Relaxed structures from a DFT study of octafluorocyclobutane adsorbed on Si0.5Ge0.5(100)-(2×1), with one Cl on each dimer atom

They can include metastable forms and reference structures, such as a clean host or a free molecule. Learned potentials proposed many of the starting structures, and made any amorphous part.

A slab (C4Cl8F8Ge28H16Si28), relaxed in r2SCAN+rVV10 with the first 32 atoms held:
92
Lattice="11.0667 0 0 0 11.0667 0 0 0 32" pbc="T T F"
H 3.596 0.844 5.008
H 9.13 0.837 5.006
H 4.705 1.918 5.013
H 10.255 1.961 5.027
H 0.814 3.579 5.035
H 6.37 3.603 5.013
H 1.926 4.693 5.019
H 7.489 4.716 5.039
H 9.122 6.337 5.039
H 3.593 6.367 5
H 4.722 7.495 5.027
H 10.248 7.492 5.04
H 0.82 9.111 5.042
H 6.348 9.117 5.04
H 1.931 10.231 5.012
H 7.464 10.232 5.009
Ge 2.767 0 5.954
Ge 8.3 0 5.954
Si 0 2.767 5.954
Ge 5.533 2.767 5.954
Ge 2.767 5.533 5.954
Si 8.3 5.533 5.954
Si 0 8.3 5.954
Si 5.533 8.3 5.954
Si 1.383 1.383 7.337
Ge 6.917 1.383 7.337
Si 4.15 4.15 7.337
Ge 9.683 4.15 7.337
Si 1.383 6.917 7.337
Si 6.917 6.917 7.337
Ge 4.15 9.683 7.337
Ge 9.683 9.683 7.337
Si 2.725 2.805 8.668
Si 0.046 5.514 8.696
Ge 5.536 5.533 8.717
Ge 2.752 8.281 8.735
Si 8.258 8.302 8.682
Si 5.546 11.048 8.708
Ge 0.001 0.043 8.757
Ge 8.331 2.742 8.778
Ge 4.114 1.383 9.984
Ge 9.66 6.898 9.987
Si 1.365 4.128 10.12
Si 6.936 4.161 10.058
Si 1.4 9.701 10.06
Si 9.714 1.401 10.215
Ge 4.161 6.923 10.208
Ge 6.903 9.665 10.155
Ge 5.537 2.774 11.366
Si 8.279 5.537 11.369
Ge 11.054 8.321 11.367
Si 2.771 11.057 11.372
Si 0.033 2.768 11.563
Ge 2.726 5.495 11.591
Si 5.535 8.308 11.627
Ge 8.336 11.062 11.612
Si 1.435 1.299 12.816
Si 6.968 6.844 12.836
Si 4.102 9.769 12.848
Ge 6.832 1.416 12.927
Ge 4.219 4.1 12.929
Ge 9.652 4.231 12.86
Ge 1.292 6.966 12.925
Si 9.772 9.631 12.893
Si 5.012 0.449 14.128
Ge 3.268 2.185 14.107
Ge 7.76 3.327 14.132
Si 6.037 5.096 14.119
Si 10.543 6.037 14.15
Ge 8.806 7.781 14.076
Ge 2.246 8.884 14.096
Si 0.48 10.616 14.073
Cl 11.043 0.111 15.974
Cl 5.551 5.623 16.035
Cl 2.716 2.691 16.136
Cl 10.996 5.519 16.074
Cl 8.163 8.328 16.074
Cl 2.766 8.406 16.14
Cl 5.489 11.016 16.053
Cl 8.264 2.851 16.179
F 10.946 8.488 17.872
F 9.291 10.493 18.578
F 9.729 7.043 18.99
C 10.218 8.29 18.969
F 7.847 8.95 19.164
C 9.109 9.363 19.275
F 0.922 9.458 20.119
C 10.927 8.665 20.32
C 9.657 9.484 20.743
F 0.19 7.645 21.109
F 9.878 10.721 21.182
F 8.896 8.81 21.616

A slab (C4Cl8F8Ge28H16Si28), relaxed in r2SCAN+rVV10 with the first 32 atoms held:
92
Lattice="11.0667 0 0 0 11.0667 0 0 0 32" pbc="T T F"
H 3.596 0.844 5.008
H 9.13 0.837 5.006
H 4.705 1.918 5.013
H 10.255 1.961 5.027
H 0.814 3.579 5.035
H 6.37 3.603 5.013
H 1.926 4.693 5.019
H 7.489 4.716 5.039
H 9.122 6.337 5.039
H 3.593 6.367 5
H 4.722 7.495 5.027
H 10.248 7.492 5.04
H 0.82 9.111 5.042
H 6.348 9.117 5.04
H 1.931 10.231 5.012
H 7.464 10.232 5.009
Ge 2.767 0 5.954
Ge 8.3 0 5.954
Si 0 2.767 5.954
Ge 5.533 2.767 5.954
Ge 2.767 5.533 5.954
Si 8.3 5.533 5.954
Si 0 8.3 5.954
Si 5.533 8.3 5.954
Si 1.383 1.383 7.337
Ge 6.917 1.383 7.337
Si 4.15 4.15 7.337
Ge 9.683 4.15 7.337
Si 1.383 6.917 7.337
Si 6.917 6.917 7.337
Ge 4.15 9.683 7.337
Ge 9.683 9.683 7.337
Si 2.725 2.805 8.668
Si 0.047 5.514 8.697
Ge 5.536 5.533 8.717
Ge 2.753 8.281 8.735
Si 8.258 8.302 8.682
Si 5.546 11.048 8.71
Ge 0.002 0.043 8.757
Ge 8.331 2.742 8.779
Ge 4.114 1.383 9.987
Ge 9.66 6.897 9.986
Si 1.366 4.126 10.121
Si 6.935 4.161 10.059
Si 1.401 9.701 10.06
Si 9.714 1.4 10.216
Ge 4.162 6.923 10.209
Ge 6.904 9.665 10.157
Ge 5.537 2.774 11.369
Si 8.278 5.538 11.369
Ge 11.055 8.321 11.366
Si 2.77 11.056 11.376
Si 0.034 2.766 11.564
Ge 2.728 5.492 11.591
Si 5.537 8.307 11.629
Ge 8.337 11.06 11.614
Si 1.433 1.296 12.823
Si 6.97 6.844 12.84
Si 4.104 9.768 12.849
Ge 6.833 1.415 12.929
Ge 4.219 4.1 12.934
Ge 9.651 4.229 12.857
Ge 1.294 6.965 12.921
Si 9.774 9.628 12.894
Si 5.013 0.447 14.13
Ge 3.269 2.183 14.111
Ge 7.762 3.326 14.133
Si 6.04 5.095 14.125
Si 10.55 6.029 14.149
Ge 8.812 7.778 14.082
Ge 2.249 8.88 14.097
Si 0.48 10.609 14.082
Cl 11.039 0.084 15.991
Cl 5.561 5.624 16.043
Cl 2.717 2.684 16.141
Cl 11.027 5.489 16.061
Cl 2.776 8.388 16.137
Cl 8.17 8.35 16.072
Cl 5.488 11.014 16.056
Cl 8.273 2.85 16.18
F 10.956 8.233 17.826
F 9.268 6.338 18.738
F 9.8 9.796 18.843
C 10.261 8.54 18.92
F 7.881 7.964 19.231
C 9.134 7.526 19.342
F 0.967 7.429 20.119
C 10.996 8.261 20.279
C 9.72 7.512 20.8
F 0.303 9.335 20.972
F 9.926 6.309 21.333
F 8.999 8.271 21.635

A slab (C4Cl8F8Ge28H16Si28), relaxed in r2SCAN+rVV10 with the first 32 atoms held:
92
Lattice="11.0667 0 0 0 11.0667 0 0 0 32" pbc="T T F"
H 3.596 0.844 5.008
H 9.13 0.837 5.006
H 4.705 1.918 5.013
H 10.255 1.961 5.027
H 0.814 3.579 5.035
H 6.37 3.603 5.013
H 1.926 4.693 5.019
H 7.489 4.716 5.039
H 9.122 6.337 5.039
H 3.593 6.367 5
H 4.722 7.495 5.027
H 10.248 7.492 5.04
H 0.82 9.111 5.042
H 6.348 9.117 5.04
H 1.931 10.231 5.012
H 7.464 10.232 5.009
Ge 2.767 0 5.954
Ge 8.3 0 5.954
Si 0 2.767 5.954
Ge 5.533 2.767 5.954
Ge 2.767 5.533 5.954
Si 8.3 5.533 5.954
Si 0 8.3 5.954
Si 5.533 8.3 5.954
Si 1.383 1.383 7.337
Ge 6.917 1.383 7.337
Si 4.15 4.15 7.337
Ge 9.683 4.15 7.337
Si 1.383 6.917 7.337
Si 6.917 6.917 7.337
Ge 4.15 9.683 7.337
Ge 9.683 9.683 7.337
Si 2.725 2.805 8.667
Si 0.048 5.514 8.697
Ge 5.537 5.533 8.717
Ge 2.753 8.28 8.735
Si 8.259 8.301 8.681
Si 5.546 11.048 8.709
Ge 0.002 0.043 8.756
Ge 8.331 2.743 8.78
Ge 4.114 1.384 9.987
Ge 9.661 6.898 9.986
Si 1.368 4.127 10.12
Si 6.937 4.164 10.062
Si 1.401 9.701 10.059
Si 9.716 1.401 10.214
Ge 4.163 6.922 10.208
Ge 6.904 9.665 10.155
Ge 5.536 2.776 11.37
Si 8.282 5.541 11.372
Ge 11.055 8.321 11.365
Si 2.77 11.057 11.373
Si 0.037 2.767 11.563
Ge 2.73 5.492 11.592
Si 5.538 8.306 11.627
Ge 8.338 11.061 11.61
Si 1.436 1.298 12.821
Si 6.972 6.848 12.844
Si 4.104 9.768 12.844
Ge 6.836 1.415 12.924
Ge 4.22 4.101 12.939
Ge 9.657 4.23 12.858
Ge 1.297 6.966 12.92
Si 9.773 9.63 12.892
Si 5.019 0.443 14.125
Ge 3.273 2.178 14.11
Ge 7.768 3.323 14.128
Si 6.048 5.094 14.12
Si 10.548 6.039 14.145
Ge 8.814 7.783 14.086
Ge 2.247 8.886 14.091
Si 0.479 10.612 14.076
Cl 11.045 0.07 15.991
Cl 5.589 5.623 16.042
Cl 5.502 10.999 16.045
Cl 2.708 2.654 16.144
Cl 10.999 5.541 16.074
Cl 8.264 8.319 16.108
Cl 2.747 8.419 16.142
Cl 8.278 2.844 16.173
F 2.82 5.58 17.666
F 0.945 3.93 18.658
C 3.02 5.237 18.946
F 4.2 4.639 19.087
F 0.358 6.433 19.439
F 2.753 7.654 19.357
C 1.775 4.487 19.539
C 2.723 6.442 19.907
C 1.301 5.837 20.183
F 2.132 3.591 20.468
F 3.497 6.409 21
F 0.918 5.782 21.456

A slab (C4Cl8F8Ge28H16Si28), relaxed in r2SCAN+rVV10 with the first 32 atoms held:
92
Lattice="11.0667 0 0 0 11.0667 0 0 0 32" pbc="T T F"
H 3.596 0.844 5.008
H 9.13 0.837 5.006
H 4.705 1.918 5.013
H 10.255 1.961 5.027
H 0.814 3.579 5.035
H 6.37 3.603 5.013
H 1.926 4.693 5.019
H 7.489 4.716 5.039
H 9.122 6.337 5.039
H 3.593 6.367 5
H 4.722 7.495 5.027
H 10.248 7.492 5.04
H 0.82 9.111 5.042
H 6.348 9.117 5.04
H 1.931 10.231 5.012
H 7.464 10.232 5.009
Ge 2.767 0 5.954
Ge 8.3 0 5.954
Si 0 2.767 5.954
Ge 5.533 2.767 5.954
Ge 2.767 5.533 5.954
Si 8.3 5.533 5.954
Si 0 8.3 5.954
Si 5.533 8.3 5.954
Si 1.383 1.383 7.337
Ge 6.917 1.383 7.337
Si 4.15 4.15 7.337
Ge 9.683 4.15 7.337
Si 1.383 6.917 7.337
Si 6.917 6.917 7.337
Ge 4.15 9.683 7.337
Ge 9.683 9.683 7.337
Si 2.725 2.804 8.668
Si 0.047 5.514 8.697
Ge 5.536 5.532 8.716
Ge 2.753 8.28 8.735
Si 8.259 8.301 8.682
Si 5.546 11.048 8.71
Ge 0.002 0.043 8.756
Ge 8.331 2.743 8.78
Ge 4.114 1.382 9.987
Ge 9.66 6.897 9.987
Si 1.367 4.126 10.12
Si 6.936 4.163 10.061
Si 1.4 9.7 10.059
Si 9.715 1.4 10.214
Ge 4.162 6.921 10.208
Ge 6.904 9.664 10.156
Ge 5.536 2.774 11.369
Si 8.279 5.54 11.373
Ge 11.055 8.32 11.366
Si 2.769 11.054 11.374
Si 0.035 2.766 11.563
Ge 2.728 5.491 11.592
Si 5.536 8.305 11.628
Ge 8.338 11.06 11.61
Si 1.434 1.295 12.821
Si 6.969 6.846 12.846
Si 4.103 9.765 12.845
Ge 6.836 1.414 12.924
Ge 4.219 4.099 12.938
Ge 9.654 4.228 12.858
Ge 1.295 6.964 12.921
Si 9.772 9.629 12.893
Si 5.02 0.441 14.123
Ge 3.274 2.174 14.107
Ge 7.765 3.322 14.13
Si 6.043 5.092 14.123
Si 10.544 6.037 14.144
Ge 8.812 7.782 14.085
Ge 2.246 8.883 14.095
Si 0.478 10.61 14.078
Cl 11.043 0.07 15.992
Cl 5.571 5.617 16.044
Cl 5.501 10.997 16.044
Cl 2.71 2.643 16.142
Cl 10.987 5.537 16.074
Cl 8.261 8.315 16.109
Cl 2.744 8.407 16.144
Cl 8.277 2.842 16.175
F 2.732 5.524 17.689
F 0.901 3.761 18.581
C 2.919 5.136 18.958
F 4.121 4.583 19.101
C 1.698 4.309 19.497
F 0.193 6.19 19.471
F 2.53 7.519 19.454
C 2.553 6.288 19.96
C 1.158 5.606 20.196
F 2.081 3.385 20.389
F 3.316 6.252 21.061
F 0.77 5.477 21.462
